Relaxed structures from a DFT study of F on O's site in amorphous In-Ga-Zn oxide (In:Ga:Zn = 3:1:2)

They can include metastable forms and reference structures, such as a clean host or a free molecule. Learned potentials proposed many of the starting structures, and made any amorphous part.

A periodic cell (FGa12In36O95Zn24, charge +1), relaxed in r2SCAN:
168
Lattice="12.8724 0 0 0 12.8724 0 0 0 12.8724" pbc="T T T"
O 0.727 3.058 0.135
O 8.327 9.359 0.068
O 8.884 5.106 0.227
O 4.624 2.232 0.26
In 11.52 11.71 0.346
Zn 8.06 11.32 0.424
In 2.479 11.942 0.384
In 1.749 7.663 0.464
O 3.8 10.444 0.569
Zn 2.389 2.068 0.664
Ga 11.825 2.858 0.888
O 11.886 4.855 1.04
Ga 7.145 5.304 1.09
In 5.807 0.808 1.172
Zn 8.47 2.419 1.195
O 7.534 7.072 1.373
Ga 11.892 8.611 1.414
F 12.075 0.491 1.505
Ga 0.993 4.591 1.498
Ga 4.906 7.432 1.483
In 4.69 3.904 1.643
O 10.441 7.482 1.576
Zn 10.104 5.016 1.788
O 2.637 3.682 1.924
O 7.079 3.686 1.92
O 3.136 7.258 1.859
O 2.271 0.537 2.006
O 10.165 2.896 1.979
O 11.45 10.317 2.01
In 7.541 9.023 2.067
O 7.248 11.039 2.084
O 5.452 5.784 2.231
O 0.709 8.576 2.2
O 7.56 1.092 2.295
Zn 4.629 10.569 2.27
O 12.679 2.773 2.633
O 5.531 8.789 2.58
O 5.044 12.442 2.707
O 5.007 2.342 3.06
O 1.091 5.496 3.155
In 0.556 0.897 3.405
O 9.226 5.438 3.394
In 3.671 0.873 3.638
Ga 10.984 2.789 3.638
In 2.193 8.075 3.559
In 7.134 12.386 3.643
In 9.844 7.362 3.701
O 3.365 9.94 3.669
In 6.972 2.709 3.765
O 8.683 9.03 3.807
Zn 2.374 4.013 4.062
In 12.378 10.02 4.051
O 0.79 11.786 4.08
Zn 5.655 5.844 4.215
O 11.744 7.783 4.308
O 11.606 1.293 4.603
O 2.127 2.005 4.623
O 9.032 2.631 4.65
O 4.108 4.7 4.745
In 5.037 8.967 4.719
O 8.917 11.859 4.669
In 12.737 5.851 4.795
O 3.636 7.353 4.847
O 6.403 10.692 4.898
O 11.337 4.128 4.954
O 6.877 4.366 5.133
O 6.403 7.415 5.059
O 1.091 9.058 5.146
Ga 8.213 10.233 5.094
O 6.819 1.007 5.156
Zn 10.601 12.594 5.173
In 2.344 10.88 5.28
In 9.048 4.694 5.358
O 3.619 12.664 5.494
O 1.667 5.062 5.793
O 9.34 6.781 5.815
O 11.514 11.011 5.803
Ga 3.251 6.018 6.05
Ga 8.285 1.603 6.088
Zn 5.241 3.855 6.115
Zn 5.235 11.706 6.21
O 4.121 10.064 6.359
In 11.288 2.505 6.511
O 9.884 0.911 6.688
In 2.824 1.444 6.679
In 7.603 7.486 6.708
O 12.656 6.576 6.803
O 8.428 9.617 6.826
Zn 10.829 7.154 6.947
O 4.729 2.273 6.991
In 0.698 8.521 7.227
Zn 10.243 10.319 7.194
O 0.178 1.015 7.28
O 9.525 3.915 7.273
O 4.491 5.338 7.325
O 1.472 10.694 7.269
O 2.598 7.41 7.469
Zn 0.946 5.153 7.642
Zn 4.168 8.666 7.646
O 11.429 8.9 7.706
O 7.612 2.13 7.773
O 12.417 3.728 7.801
In 12.679 11.861 7.772
O 2.226 3.018 7.945
O 6.179 11.999 7.851
O 6.133 8.363 7.982
O 7.416 5.793 8.083
In 5.809 1.163 8.348
O 3.222 0.364 8.544
Ga 0.618 2.339 8.49
Ga 7.737 3.904 8.486
O 10.729 11.776 8.452
Zn 9.562 0.739 8.602
Zn 5.655 6.444 8.584
In 7.099 10.268 8.594
O 10.257 6.523 8.719
In 3.775 4.228 8.987
In 10.802 4.435 9.041
In 2.834 11.227 8.967
O 10.684 2.186 9.265
O 5.989 3.693 9.401
O 1.846 5.287 9.412
O 3.513 9.264 9.367
O 0.47 8.228 9.474
In 2.456 7.318 9.699
In 11.015 8.275 9.719
O 8.833 9.649 9.694
O 0.849 11.453 9.722
Zn 8.598 6.344 9.767
O 8.469 12.713 9.879
O 8.843 4.339 9.97
O 4.385 6.295 10.005
O 0.485 2.059 10.286
O 5.389 1.091 10.379
Zn 3.344 1.166 10.426
In 10.023 11.368 10.441
O 6.112 10.244 10.539
O 12.184 4.661 10.648
Ga 11.521 1.79 10.826
O 3.35 3.192 10.764
O 3.639 11.556 10.945
O 11.336 9.893 11.037
Zn 5.533 12.096 11.01
In 1.319 3.989 11.128
O 7.491 7.147 11.076
In 0.546 9.715 11.061
Zn 0.759 12.86 11.058
Zn 7.541 9.117 11.177
O 11.699 0.012 11.267
O 10.387 6.979 11.297
In 5.692 3.02 11.408
Zn 5.66 6.447 11.481
In 4.229 9.55 11.5
Zn 8.122 0.626 11.554
O 2.313 8.537 11.559
Zn 9.134 3.709 11.756
O 2.265 0.75 12.03
O 7.723 2.37 12.207
In 12.037 6.053 12.168
O 10.737 2.607 12.253
O 9.577 12.075 12.489
O 6.649 12.527 12.531
O 5.83 4.83 12.601
O 5.069 7.923 12.592
O 12.64 8.075 12.638
O 0.632 11.172 12.644
O 1.321 5.648 12.729
In 9.02 7.32 12.778

A periodic cell (FGa12In36O95Zn24, charge +1), relaxed in HSE06:
168
Lattice="12.8724 0 0 0 12.8724 0 0 0 12.8724" pbc="T T T"
O 0.709 3.071 0.108
O 8.304 9.35 0.055
O 8.857 5.126 0.227
O 4.652 2.225 0.274
In 1.765 7.616 0.448
Zn 8.091 11.36 0.399
In 2.465 11.945 0.431
In 11.588 11.607 0.473
O 3.844 10.509 0.559
Zn 2.363 2.056 0.68
Ga 11.798 2.947 0.857
O 11.88 4.889 1.036
Ga 7.128 5.313 1.101
In 5.823 0.802 1.171
Zn 8.458 2.437 1.174
O 7.462 7.101 1.315
Ga 1.026 4.585 1.455
Ga 4.948 7.434 1.472
Ga 11.918 8.498 1.492
O 10.405 7.444 1.586
In 4.699 3.897 1.66
F 12.057 0.265 1.77
Zn 10.08 5.08 1.792
O 3.175 7.284 1.84
O 2.656 3.671 1.866
O 7.067 3.689 1.922
O 2.273 0.522 2.032
O 10.148 2.951 1.975
In 7.547 9.048 2.038
O 11.522 10.2 2.126
O 7.243 11.062 2.054
O 5.45 5.779 2.241
O 0.752 8.412 2.178
O 7.564 1.107 2.287
Zn 4.677 10.594 2.262
O 12.664 2.692 2.566
O 5.549 8.8 2.578
O 5.064 12.477 2.713
O 4.998 2.364 3.095
O 1.072 5.381 3.143
O 9.133 5.497 3.375
In 0.564 0.876 3.454
In 2.257 8.148 3.529
Ga 11.041 2.809 3.582
In 7.178 12.391 3.625
In 3.683 0.882 3.657
In 9.824 7.378 3.72
O 3.391 9.979 3.668
In 6.97 2.698 3.76
O 8.659 9.03 3.789
Zn 2.351 4.002 4.066
In 12.359 10.052 4.13
Zn 5.649 5.844 4.216
O 0.795 11.787 4.15
O 11.739 7.763 4.271
O 2.118 1.994 4.61
O 8.958 11.848 4.624
O 11.605 1.372 4.671
O 9.001 2.665 4.708
O 4.076 4.731 4.734
In 5.062 8.976 4.707
O 11.311 4.207 4.839
In 12.753 5.878 4.756
O 3.627 7.394 4.855
O 6.43 10.702 4.872
O 6.831 0.991 5.141
O 6.829 4.352 5.118
O 6.387 7.415 5.083
O 1.088 9.066 5.129
Ga 8.236 10.244 5.084
Zn 10.588 12.643 5.229
In 8.957 4.739 5.316
In 2.362 10.875 5.3
O 3.607 12.664 5.499
O 1.66 5.088 5.78
O 9.314 6.797 5.824
O 11.506 11.045 5.855
Ga 3.244 6.036 6.033
Ga 8.219 1.655 6.139
Zn 5.17 3.833 6.09
Zn 5.256 11.712 6.172
O 4.153 10.066 6.335
In 11.093 2.681 6.408
O 9.837 0.964 6.71
In 2.745 1.393 6.711
In 7.59 7.519 6.714
O 12.656 6.554 6.78
O 8.441 9.628 6.812
Zn 10.829 7.119 6.943
O 4.661 2.246 6.952
O 9.549 3.966 7.215
In 0.717 8.482 7.209
O 0.561 0.838 7.335
O 4.463 5.333 7.321
Zn 10.251 10.306 7.272
O 1.513 10.629 7.295
O 2.607 7.42 7.468
Zn 0.935 5.09 7.616
Zn 4.161 8.697 7.649
O 12.383 3.64 7.738
O 11.454 8.869 7.691
O 7.478 2.226 7.76
In 12.732 11.797 7.79
O 6.22 12.005 7.812
O 2.2 3.028 7.956
O 6.135 8.38 7.983
O 7.404 5.808 8.076
In 5.7 1.119 8.309
Ga 0.593 2.29 8.461
Ga 7.612 3.939 8.538
O 10.798 11.778 8.5
O 3.401 0.344 8.579
Zn 9.689 0.677 8.613
Zn 5.629 6.445 8.564
In 7.088 10.285 8.594
O 10.293 6.489 8.725
In 3.732 4.237 8.978
In 10.787 4.392 9.034
In 2.857 11.234 8.985
O 10.701 2.185 9.295
O 1.833 5.287 9.407
O 3.51 9.274 9.379
O 5.912 3.792 9.453
O 0.499 8.201 9.47
In 2.466 7.316 9.688
In 11.127 8.193 9.701
O 8.799 9.726 9.685
O 0.895 11.438 9.75
Zn 8.619 6.348 9.755
O 8.822 4.33 9.936
O 8.553 12.723 9.899
O 4.368 6.319 9.999
O 0.476 2.062 10.269
O 5.52 1.107 10.389
Zn 3.396 1.145 10.474
O 6.085 10.242 10.532
In 10.055 11.354 10.518
O 12.18 4.675 10.62
O 3.349 3.175 10.756
Ga 11.524 1.779 10.858
O 11.391 9.841 10.923
O 3.639 11.566 10.949
O 7.494 7.154 11.047
Zn 5.513 12.072 11.039
In 1.302 3.974 11.094
In 0.569 9.705 11.066
Zn 0.759 12.857 11.073
Zn 7.539 9.128 11.153
O 11.728 0.028 11.334
Zn 7.807 0.78 11.301
O 10.379 6.972 11.297
In 5.623 3.088 11.428
Zn 5.657 6.473 11.473
In 4.214 9.556 11.509
O 2.308 8.534 11.565
Zn 9.104 3.74 11.742
O 2.272 0.733 12.053
O 7.67 2.438 12.187
O 10.721 2.646 12.245
In 12.032 6.049 12.152
O 6.676 12.55 12.519
O 5.795 4.863 12.619
O 5.057 7.943 12.582
O 9.735 11.855 12.571
O 1.324 5.631 12.7
O 12.628 8.041 12.663
O 0.65 11.126 12.685
In 8.996 7.328 12.759

A periodic cell (FGa12In36O95Zn24, charge -1), relaxed in r2SCAN:
168
Lattice="12.8724 0 0 0 12.8724 0 0 0 12.8724" pbc="T T T"
O 8.306 9.383 0.047
O 0.789 3.15 0.116
O 4.625 2.251 0.212
O 8.866 5.131 0.229
Zn 8.096 11.318 0.316
In 2.556 11.895 0.293
F 12.258 0.828 0.394
In 1.808 7.701 0.519
O 3.738 10.292 0.616
Zn 2.32 2.017 0.73
Ga 11.862 2.73 0.76
O 11.897 4.799 1.014
In 5.792 0.856 1.145
Ga 7.158 5.349 1.13
Zn 8.434 2.452 1.194
Ga 1.013 4.597 1.444
O 7.52 7.144 1.388
Ga 11.905 8.637 1.412
O 10.468 7.449 1.539
Ga 4.97 7.5 1.515
In 4.695 3.92 1.592
In 10.769 12.203 1.573
Zn 10.137 4.965 1.772
O 10.17 2.855 1.902
O 2.66 3.668 1.911
O 7.047 3.711 1.929
O 3.2 7.349 1.937
O 2.276 0.458 2.072
In 7.601 9.115 2.108
O 5.461 5.814 2.22
O 0.709 8.471 2.24
O 7.889 11.138 2.197
O 7.521 1.118 2.292
O 11.355 10.154 2.258
Zn 4.444 10.559 2.324
O 12.61 2.497 2.56
O 5.576 8.914 2.587
O 5.069 12.382 2.636
O 4.981 2.31 2.988
O 1.047 5.339 3.157
O 9.146 5.442 3.307
In 0.589 0.827 3.562
Ga 10.97 2.669 3.591
In 2.206 8.16 3.624
In 7.046 12.374 3.613
In 3.695 0.846 3.656
In 9.832 7.352 3.656
In 6.93 2.695 3.766
O 3.323 10.004 3.795
O 8.655 9.009 3.899
Zn 2.378 3.991 4.046
Zn 5.655 5.849 4.203
In 12.258 9.877 4.154
O 11.732 7.638 4.353
O 0.607 11.75 4.359
O 2.138 1.989 4.646
O 9 2.532 4.631
O 4.107 4.711 4.715
O 11.644 1.321 4.75
In 12.735 5.785 4.811
In 5.1 9.034 4.763
O 11.267 4.109 4.853
O 3.656 7.417 4.877
O 6.512 10.699 4.903
O 8.701 12.294 4.966
O 6.602 1.036 5.114
O 6.846 4.367 5.094
O 6.377 7.407 5.056
Ga 8.545 10.41 5.098
O 1.047 9.076 5.234
Zn 10.671 12.584 5.206
In 8.995 4.663 5.261
O 10.665 10.649 5.318
In 2.268 10.908 5.463
O 3.613 12.662 5.511
O 1.698 5.098 5.777
O 9.336 6.745 5.761
Ga 8.273 1.238 5.927
Ga 3.277 6.046 6.035
Zn 5.216 3.83 6.087
Zn 5.298 11.745 6.184
O 4.139 10.12 6.409
In 11.104 2.63 6.538
In 7.644 7.561 6.647
O 9.933 0.912 6.735
In 2.779 1.392 6.755
O 12.685 6.564 6.83
Zn 10.853 7.153 6.85
O 8.421 9.649 6.822
O 4.685 2.303 7.039
O 9.496 4.024 7.226
O 4.519 5.357 7.289
In 0.722 8.545 7.325
Zn 10.283 10.282 7.258
O 0.497 0.941 7.421
O 2.637 7.444 7.495
O 1.384 10.751 7.455
Zn 1.003 5.195 7.645
O 11.476 8.862 7.635
O 7.679 2.056 7.682
O 12.419 3.788 7.703
Zn 4.202 8.696 7.67
O 6.224 12.057 7.837
O 2.255 3.114 7.887
O 7.428 5.815 8.024
O 6.159 8.388 7.958
In 5.838 1.226 8.369
Ga 0.648 2.457 8.447
Ga 7.801 3.893 8.382
O 10.747 11.737 8.358
Zn 5.683 6.473 8.529
In 7.144 10.315 8.55
In 12.756 12.091 8.461
O 3.306 0.363 8.617
Zn 9.418 0.897 8.605
O 10.233 6.585 8.668
In 3.826 4.21 8.935
In 10.843 4.553 9.027
O 10.679 2.339 9.091
In 2.902 11.245 9.079
O 6.054 3.632 9.324
O 1.922 5.315 9.401
O 3.582 9.284 9.411
O 0.512 8.217 9.52
Zn 8.561 6.367 9.696
In 2.506 7.332 9.729
In 11.086 8.25 9.676
O 8.851 9.725 9.675
O 8.852 4.374 9.914
O 8.493 12.776 9.911
O 4.453 6.299 9.982
O 1.062 11.448 10.048
O 0.504 2.286 10.246
O 5.395 1.103 10.4
O 11.743 0.086 10.504
Zn 3.3 1.168 10.5
O 6.147 10.265 10.516
In 10.099 11.446 10.46
Ga 11.56 1.898 10.637
O 12.253 4.843 10.58
O 3.411 3.219 10.737
O 11.4 9.904 10.835
Zn 5.637 12.125 10.987
In 1.368 4.069 11.111
O 7.515 7.168 11.056
Zn 7.602 9.141 11.113
O 3.745 11.576 11.081
In 0.556 9.693 11.209
O 10.401 7.007 11.299
In 5.706 3.035 11.371
Zn 5.694 6.452 11.475
In 4.293 9.539 11.525
Zn 8.248 0.656 11.643
O 2.378 8.491 11.582
Zn 0.425 12.714 11.615
Zn 9.119 3.76 11.716
O 2.182 0.764 12.067
O 10.762 2.704 12.069
O 7.725 2.407 12.199
In 12.036 6.088 12.205
O 9.636 12.231 12.476
O 5.854 4.841 12.598
O 5.115 7.913 12.607
O 6.673 12.517 12.576
O 12.667 8.108 12.66
O 1.353 5.716 12.751
In 9.013 7.335 12.768
O 0.689 11.105 12.777

A periodic cell (FGa12In36O95Zn24, charge -1), relaxed in HSE06:
168
Lattice="12.8724 0 0 0 12.8724 0 0 0 12.8724" pbc="T T T"
O 0.776 3.158 0.11
O 8.302 9.367 0.057
O 4.696 2.236 0.213
O 8.861 5.135 0.228
Zn 8.13 11.31 0.33
In 2.548 11.904 0.307
F 12.272 0.845 0.36
In 1.804 7.669 0.508
O 3.794 10.366 0.605
Zn 2.279 2.007 0.745
Ga 11.856 2.735 0.757
O 11.894 4.802 1.013
In 5.819 0.818 1.133
Ga 7.146 5.343 1.11
Zn 8.43 2.461 1.21
Ga 1.017 4.586 1.437
O 7.499 7.137 1.373
Ga 11.914 8.598 1.44
Ga 4.968 7.492 1.507
In 4.708 3.893 1.579
O 10.451 7.447 1.552
In 10.826 12.199 1.571
Zn 10.127 4.976 1.772
O 10.176 2.868 1.91
O 2.676 3.666 1.873
O 7.052 3.722 1.942
O 3.2 7.382 1.927
O 2.272 0.454 2.087
In 7.589 9.099 2.106
O 5.441 5.799 2.202
O 0.719 8.384 2.229
O 7.786 11.121 2.184
O 7.512 1.123 2.299
O 11.405 10.127 2.278
Zn 4.479 10.569 2.328
O 12.61 2.462 2.551
O 5.572 8.897 2.59
O 5.073 12.409 2.647
O 4.967 2.336 3.021
O 1.025 5.265 3.164
O 9.164 5.461 3.327
In 0.592 0.827 3.586
Ga 10.994 2.676 3.584
In 2.22 8.209 3.608
In 7.051 12.379 3.622
In 3.696 0.856 3.656
In 9.836 7.362 3.675
In 6.917 2.695 3.766
O 3.327 10.027 3.789
O 8.661 9.018 3.882
Zn 2.378 3.984 4.05
Zn 5.658 5.837 4.187
In 12.246 9.894 4.181
O 11.736 7.622 4.346
O 0.61 11.76 4.371
O 2.14 1.981 4.649
O 8.985 2.553 4.64
O 4.094 4.735 4.728
O 11.639 1.334 4.758
O 11.271 4.112 4.843
In 12.74 5.786 4.803
In 5.092 9.033 4.758
O 3.624 7.445 4.887
O 6.503 10.697 4.898
O 8.697 12.281 4.962
O 6.62 1.038 5.108
O 6.834 4.361 5.092
O 6.353 7.406 5.062
Ga 8.533 10.405 5.1
O 1.038 9.095 5.221
Zn 10.652 12.593 5.214
In 8.975 4.673 5.257
O 10.664 10.649 5.334
In 2.267 10.915 5.464
O 3.601 12.665 5.505
O 1.692 5.112 5.78
O 9.319 6.751 5.775
Ga 8.268 1.273 5.932
Ga 3.27 6.054 6.026
Zn 5.189 3.835 6.096
Zn 5.289 11.737 6.181
O 4.134 10.115 6.388
In 11.077 2.664 6.514
In 7.623 7.567 6.639
O 9.922 0.941 6.731
In 2.789 1.381 6.77
O 12.683 6.565 6.817
O 8.408 9.639 6.816
Zn 10.846 7.134 6.866
O 4.698 2.265 7.01
O 9.493 4.036 7.215
O 4.492 5.354 7.302
In 0.721 8.541 7.313
Zn 10.277 10.256 7.273
O 0.544 0.918 7.441
O 2.62 7.454 7.504
O 1.389 10.738 7.453
Zn 0.996 5.194 7.642
O 11.482 8.843 7.647
O 7.664 2.078 7.686
O 12.415 3.768 7.694
Zn 4.18 8.717 7.673
O 6.216 12.051 7.839
O 2.271 3.107 7.898
O 6.144 8.39 7.946
O 7.431 5.828 8.027
O 10.773 11.728 8.341
In 5.838 1.219 8.358
Ga 0.656 2.45 8.437
Ga 7.792 3.907 8.39
Zn 5.675 6.471 8.518
In 12.767 12.077 8.451
O 3.305 0.348 8.62
Zn 9.429 0.922 8.605
In 7.118 10.309 8.55
O 10.264 6.565 8.692
In 3.809 4.239 8.967
In 10.849 4.534 9.035
O 10.684 2.354 9.106
In 2.89 11.247 9.096
O 6.045 3.659 9.337
O 1.914 5.327 9.411
O 3.564 9.291 9.418
O 0.522 8.212 9.523
Zn 8.574 6.365 9.7
In 2.506 7.343 9.728
In 11.157 8.203 9.685
O 8.814 9.774 9.669
O 8.857 4.374 9.908
O 8.531 12.797 9.913
O 4.445 6.312 9.979
O 1.049 11.426 10.042
O 0.5 2.3 10.236
O 5.409 1.111 10.38
In 10.109 11.442 10.437
O 11.752 0.087 10.49
Zn 3.314 1.178 10.501
O 6.125 10.251 10.516
Ga 11.567 1.892 10.64
O 12.254 4.856 10.581
O 3.399 3.228 10.744
O 11.404 9.891 10.795
Zn 5.635 12.123 10.987
In 1.357 4.068 11.106
O 7.525 7.174 11.057
Zn 7.601 9.151 11.114
O 3.744 11.58 11.067
In 0.546 9.69 11.224
O 10.41 7.014 11.318
In 5.734 3.024 11.368
Zn 5.695 6.461 11.475
In 4.281 9.552 11.53
O 2.368 8.498 11.592
Zn 0.44 12.708 11.595
Zn 8.28 0.643 11.654
Zn 9.123 3.761 11.714
O 2.196 0.76 12.076
O 10.771 2.71 12.064
O 7.747 2.402 12.201
In 12.031 6.078 12.214
O 9.661 12.201 12.467
O 5.862 4.833 12.582
O 5.092 7.917 12.602
O 6.699 12.511 12.56
O 12.66 8.096 12.667
O 1.346 5.706 12.75
In 9.009 7.335 12.773
O 0.704 11.106 12.77
